Relaxed structures from a DFT study of BH2OC(CH3)(CHC(CH3)(O)) adsorbed on Ru(0001)

They can include metastable forms and reference structures, such as a clean host or a free molecule. Learned potentials proposed many of the starting structures, and made any amorphous part.

A slab (BC5H9O2Ru64), relaxed in rev-vdW-DF2 with the first 32 atoms held:
81
Lattice="10.8425 0 0 -5.4212 9.3898 0 0 0 25" pbc="T T F"
Ru 0 1.565 6
Ru 2.711 1.565 6
Ru 5.421 1.565 6
Ru 8.132 1.565 6
Ru -1.355 3.912 6
Ru 1.355 3.912 6
Ru 4.066 3.912 6
Ru 6.777 3.912 6
Ru -2.711 6.26 6
Ru 0 6.26 6
Ru 2.711 6.26 6
Ru 5.421 6.26 6
Ru -4.066 8.607 6
Ru -1.355 8.607 6
Ru 1.355 8.607 6
Ru 4.066 8.607 6
Ru 1.355 0.783 8.138
Ru 4.066 0.783 8.138
Ru 6.777 0.783 8.138
Ru 9.487 0.783 8.138
Ru 0 3.13 8.138
Ru 2.711 3.13 8.138
Ru 5.421 3.13 8.138
Ru 8.132 3.13 8.138
Ru -1.355 5.477 8.138
Ru 1.355 5.477 8.138
Ru 4.066 5.477 8.138
Ru 6.777 5.477 8.138
Ru -2.711 7.825 8.138
Ru 0 7.825 8.138
Ru 2.711 7.825 8.138
Ru 5.421 7.825 8.138
Ru 2.714 1.557 10.241
Ru 0.013 1.56 10.279
Ru 5.438 1.563 10.27
Ru 8.141 1.565 10.28
Ru -1.348 3.907 10.275
Ru 1.345 3.911 10.264
Ru 4.082 3.917 10.264
Ru 6.774 3.905 10.26
Ru -2.702 6.252 10.278
Ru 0.012 6.255 10.277
Ru 2.722 6.258 10.269
Ru 5.433 6.262 10.268
Ru -4.057 8.61 10.281
Ru -1.363 8.582 10.256
Ru 1.365 8.602 10.264
Ru 4.072 8.604 10.268
Ru 4.132 0.722 12.344
Ru 6.813 0.776 12.327
Ru 9.486 0.792 12.331
Ru -0.046 3.144 12.333
Ru 8.136 3.101 12.325
Ru 2.698 3.182 12.313
Ru -1.316 5.484 12.323
Ru 1.335 5.487 12.321
Ru 6.786 5.461 12.349
Ru -2.688 7.788 12.319
Ru 0.004 7.802 12.318
Ru 2.687 7.847 12.321
Ru 5.415 7.866 12.336
Ru 1.346 0.788 12.417
Ru 5.374 3.11 12.395
Ru 4.077 5.501 12.388
B 2.898 1.543 13.874
H 3.94 0.684 14.09
H 1.745 1.002 14.221
C 4.53 3.388 14.403
O 6.587 5.509 14.392
O 3.129 2.825 14.46
C 4.274 4.86 14.512
C 5.32 5.82 14.59
H 5.542 7.996 14.591
H 3.337 5.134 15.015
C 5.076 7.177 15.197
H 4.012 7.401 15.337
H 5.479 1.703 15.405
C 5.351 2.787 15.525
H 6.346 3.255 15.53
H 5.604 7.22 16.166
H 4.862 2.986 16.498

A slab (BC5H9O2Ru64), relaxed in rev-vdW-DF2 with the first 32 atoms held:
81
Lattice="10.8425 0 0 -5.4212 9.3898 0 0 0 25" pbc="T T F"
Ru 0 1.565 6
Ru 2.711 1.565 6
Ru 5.421 1.565 6
Ru 8.132 1.565 6
Ru -1.355 3.912 6
Ru 1.355 3.912 6
Ru 4.066 3.912 6
Ru 6.777 3.912 6
Ru -2.711 6.26 6
Ru 0 6.26 6
Ru 2.711 6.26 6
Ru 5.421 6.26 6
Ru -4.066 8.607 6
Ru -1.355 8.607 6
Ru 1.355 8.607 6
Ru 4.066 8.607 6
Ru 1.355 0.783 8.138
Ru 4.066 0.783 8.138
Ru 6.777 0.783 8.138
Ru 9.487 0.783 8.138
Ru 0 3.13 8.138
Ru 2.711 3.13 8.138
Ru 5.421 3.13 8.138
Ru 8.132 3.13 8.138
Ru -1.355 5.477 8.138
Ru 1.355 5.477 8.138
Ru 4.066 5.477 8.138
Ru 6.777 5.477 8.138
Ru -2.711 7.825 8.138
Ru 0 7.825 8.138
Ru 2.711 7.825 8.138
Ru 5.421 7.825 8.138
Ru -4.076 8.605 10.243
Ru -1.358 8.597 10.246
Ru 0.019 1.56 10.254
Ru 2.711 1.564 10.279
Ru 5.434 1.569 10.269
Ru 8.139 1.564 10.259
Ru -1.343 3.908 10.269
Ru 1.368 3.912 10.272
Ru 4.075 3.912 10.272
Ru 6.778 3.913 10.277
Ru -2.695 6.255 10.269
Ru 0.012 6.259 10.272
Ru 2.712 6.258 10.277
Ru 5.431 6.255 10.265
Ru 1.36 8.6 10.268
Ru 4.071 8.598 10.269
Ru 4.114 0.761 12.321
Ru 6.811 0.814 12.309
Ru 5.435 3.142 12.322
Ru 2.741 3.166 12.33
Ru 8.101 3.159 12.316
Ru -1.354 5.456 12.321
Ru 1.369 5.489 12.33
Ru 4.073 5.491 12.331
Ru 6.769 5.465 12.322
Ru 2.714 7.803 12.328
Ru 5.395 7.788 12.319
Ru 9.455 0.762 12.383
Ru 0.004 3.153 12.395
Ru -2.732 7.79 12.379
Ru -0.004 7.866 12.372
Ru 1.425 0.789 12.452
B -0.124 1.546 13.946
H 9.372 1.035 14.065
H -0.228 3.02 14.07
O -0.886 8.949 14.087
C -2.016 8.199 14.392
C -3.305 8.852 14.498
C 1.828 0.889 14.593
H 2.579 2.898 14.912
H -0.911 6.416 14.922
H -4.1 8.215 14.9
H 3.847 1.629 14.991
O 0.515 1.135 15.122
C 2.801 1.858 15.223
C -1.738 7.034 15.313
H -2.628 6.402 15.433
H 2.657 1.818 16.318
H -1.434 7.414 16.305

A slab (BC5H9O2Ru64), relaxed in rev-vdW-DF2 with the first 32 atoms held:
81
Lattice="10.8425 0 0 -5.4212 9.3898 0 0 0 25" pbc="T T F"
Ru 0 1.565 6
Ru 2.711 1.565 6
Ru 5.421 1.565 6
Ru 8.132 1.565 6
Ru -1.355 3.912 6
Ru 1.355 3.912 6
Ru 4.066 3.912 6
Ru 6.777 3.912 6
Ru -2.711 6.26 6
Ru 0 6.26 6
Ru 2.711 6.26 6
Ru 5.421 6.26 6
Ru -4.066 8.607 6
Ru -1.355 8.607 6
Ru 1.355 8.607 6
Ru 4.066 8.607 6
Ru 1.355 0.783 8.138
Ru 4.066 0.783 8.138
Ru 6.777 0.783 8.138
Ru 9.487 0.783 8.138
Ru 0 3.13 8.138
Ru 2.711 3.13 8.138
Ru 5.421 3.13 8.138
Ru 8.132 3.13 8.138
Ru -1.355 5.477 8.138
Ru 1.355 5.477 8.138
Ru 4.066 5.477 8.138
Ru 6.777 5.477 8.138
Ru -2.711 7.825 8.138
Ru 0 7.825 8.138
Ru 2.711 7.825 8.138
Ru 5.421 7.825 8.138
Ru 2.724 6.254 10.235
Ru 5.422 6.254 10.235
Ru 0.002 1.561 10.268
Ru 2.719 1.564 10.285
Ru 5.429 1.557 10.278
Ru 8.139 1.563 10.288
Ru -1.351 3.915 10.266
Ru 1.36 3.892 10.261
Ru 4.079 3.921 10.262
Ru 6.78 3.909 10.271
Ru -2.703 6.257 10.264
Ru -0.013 6.256 10.284
Ru -4.046 8.607 10.255
Ru -1.345 8.602 10.278
Ru 1.362 8.598 10.275
Ru 4.069 8.609 10.26
Ru 1.365 0.792 12.326
Ru 4.052 0.795 12.321
Ru 6.791 0.81 12.331
Ru 9.488 0.801 12.326
Ru -0.01 3.115 12.326
Ru 2.718 3.097 12.325
Ru 5.424 3.107 12.326
Ru 8.143 3.131 12.333
Ru 1.315 5.439 12.329
Ru -1.373 5.464 12.331
Ru -2.675 7.845 12.317
Ru 4.016 5.438 12.423
Ru 6.779 5.472 12.403
Ru 0.014 7.836 12.39
Ru 2.706 7.833 12.373
Ru 5.452 7.878 12.363
B 5.445 6.387 13.928
H 5.778 7.885 14.006
H 6.679 5.705 14.111
H 1.411 5.717 14.225
C 2.368 6.37 14.165
O 0.675 8.054 14.327
C 3.557 5.556 14.533
C 1.972 7.745 14.5
H 2.46 3.703 14.887
O 4.675 6.238 15.097
H 4.195 3.656 15.325
C 3.296 4.286 15.313
H 7.931 0.246 15.358
C 2.68 8.565 15.545
H 3.754 8.355 15.571
H 3.037 4.545 16.357
H 2.248 8.32 16.533

A slab (BC5H9O2Ru64), relaxed in rev-vdW-DF2 with the first 32 atoms held:
81
Lattice="10.8425 0 0 -5.4212 9.3898 0 0 0 25" pbc="T T F"
Ru 0 1.565 6
Ru 2.711 1.565 6
Ru 5.421 1.565 6
Ru 8.132 1.565 6
Ru -1.355 3.912 6
Ru 1.355 3.912 6
Ru 4.066 3.912 6
Ru 6.777 3.912 6
Ru -2.711 6.26 6
Ru 0 6.26 6
Ru 2.711 6.26 6
Ru 5.421 6.26 6
Ru -4.066 8.607 6
Ru -1.355 8.607 6
Ru 1.355 8.607 6
Ru 4.066 8.607 6
Ru 1.355 0.783 8.138
Ru 4.066 0.783 8.138
Ru 6.777 0.783 8.138
Ru 9.487 0.783 8.138
Ru 0 3.13 8.138
Ru 2.711 3.13 8.138
Ru 5.421 3.13 8.138
Ru 8.132 3.13 8.138
Ru -1.355 5.477 8.138
Ru 1.355 5.477 8.138
Ru 4.066 5.477 8.138
Ru 6.777 5.477 8.138
Ru -2.711 7.825 8.138
Ru 0 7.825 8.138
Ru 2.711 7.825 8.138
Ru 5.421 7.825 8.138
Ru 0.012 1.559 10.238
Ru 2.712 1.556 10.234
Ru 5.429 1.563 10.266
Ru 8.139 1.557 10.28
Ru -1.356 3.915 10.277
Ru 1.366 3.919 10.271
Ru 4.082 3.907 10.261
Ru 6.79 3.913 10.278
Ru -2.705 6.252 10.273
Ru 0.006 6.255 10.282
Ru 2.713 6.254 10.268
Ru 5.424 6.252 10.284
Ru -4.054 8.607 10.255
Ru -1.353 8.603 10.271
Ru 1.361 8.606 10.269
Ru 4.071 8.601 10.263
Ru 6.754 0.752 12.321
Ru 0.01 3.157 12.333
Ru 5.445 3.157 12.315
Ru -1.345 5.499 12.331
Ru 1.355 5.501 12.331
Ru 4.072 5.48 12.328
Ru 6.772 5.49 12.323
Ru -2.704 7.793 12.325
Ru -0.001 7.811 12.332
Ru 2.702 7.808 12.325
Ru 5.422 7.792 12.325
Ru 1.309 0.728 12.401
Ru 4.07 0.773 12.404
Ru 9.464 0.786 12.388
Ru 8.14 3.112 12.378
Ru 2.735 3.173 12.37
B 2.705 1.666 13.936
H 3.009 3.135 14.031
H 3.965 1.002 14.108
C -0.344 1.643 14.216
H -0.037 2.743 14.292
O 8.331 2.634 14.35
C 0.818 0.752 14.497
C 9.068 1.524 14.512
H 5.321 8.165 14.725
O 1.928 1.457 15.087
H -3.805 8.288 15.208
C -4.767 8.82 15.206
H 7.396 0.454 15.308
C 8.474 0.551 15.502
H 3.506 8.947 15.461
H -5.075 8.977 16.256
H 8.598 0.96 16.521

A slab (BC5H9O2Ru64), relaxed in rev-vdW-DF2 with the first 32 atoms held:
81
Lattice="10.8425 0 0 -5.4212 9.3898 0 0 0 25" pbc="T T F"
Ru 0 1.565 6
Ru 2.711 1.565 6
Ru 5.421 1.565 6
Ru 8.132 1.565 6
Ru -1.355 3.912 6
Ru 1.355 3.912 6
Ru 4.066 3.912 6
Ru 6.777 3.912 6
Ru -2.711 6.26 6
Ru 0 6.26 6
Ru 2.711 6.26 6
Ru 5.421 6.26 6
Ru -4.066 8.607 6
Ru -1.355 8.607 6
Ru 1.355 8.607 6
Ru 4.066 8.607 6
Ru 1.355 0.783 8.138
Ru 4.066 0.783 8.138
Ru 6.777 0.783 8.138
Ru 9.487 0.783 8.138
Ru 0 3.13 8.138
Ru 2.711 3.13 8.138
Ru 5.421 3.13 8.138
Ru 8.132 3.13 8.138
Ru -1.355 5.477 8.138
Ru 1.355 5.477 8.138
Ru 4.066 5.477 8.138
Ru 6.777 5.477 8.138
Ru -2.711 7.825 8.138
Ru 0 7.825 8.138
Ru 2.711 7.825 8.138
Ru 5.421 7.825 8.138
Ru 0.019 1.579 10.247
Ru 8.143 1.573 10.249
Ru -1.354 3.901 10.249
Ru 2.719 1.556 10.275
Ru 5.406 1.575 10.259
Ru 1.363 3.913 10.281
Ru 4.059 3.91 10.267
Ru 6.797 3.903 10.268
Ru -2.704 6.255 10.271
Ru 0.01 6.254 10.275
Ru 2.712 6.265 10.289
Ru 5.43 6.253 10.279
Ru -4.069 8.6 10.261
Ru -1.344 8.603 10.278
Ru 1.355 8.587 10.27
Ru 4.085 8.589 10.272
Ru 1.37 0.78 12.322
Ru 4.04 0.766 12.324
Ru 6.734 0.777 12.304
Ru 0.014 3.142 12.322
Ru 2.671 3.103 12.329
Ru -1.334 5.466 12.321
Ru 1.335 5.459 12.333
Ru 4.025 5.48 12.336
Ru -2.703 7.85 12.321
Ru -0.04 7.782 12.33
Ru 5.462 7.816 12.324
Ru 9.557 0.764 12.357
Ru 5.423 3.123 12.371
Ru 8.108 3.068 12.4
Ru 6.8 5.473 12.352
Ru 2.705 7.822 12.415
B 8.228 0.146 13.926
H 9.479 0.604 14.123
H 2.674 8.274 14.25
C 7.422 2.487 14.401
O 6.662 5.323 14.393
O 7.213 0.991 14.461
C 6.022 3.009 14.513
H 3.967 5.691 14.485
C 5.739 4.402 14.583
H 5.307 2.348 15.018
C 4.435 4.9 15.138
H 3.702 4.103 15.307
H 9.364 2.471 15.393
C 8.36 2.897 15.52
H 8.449 3.992 15.528
H 4.64 5.443 16.078
H 7.949 2.568 16.494
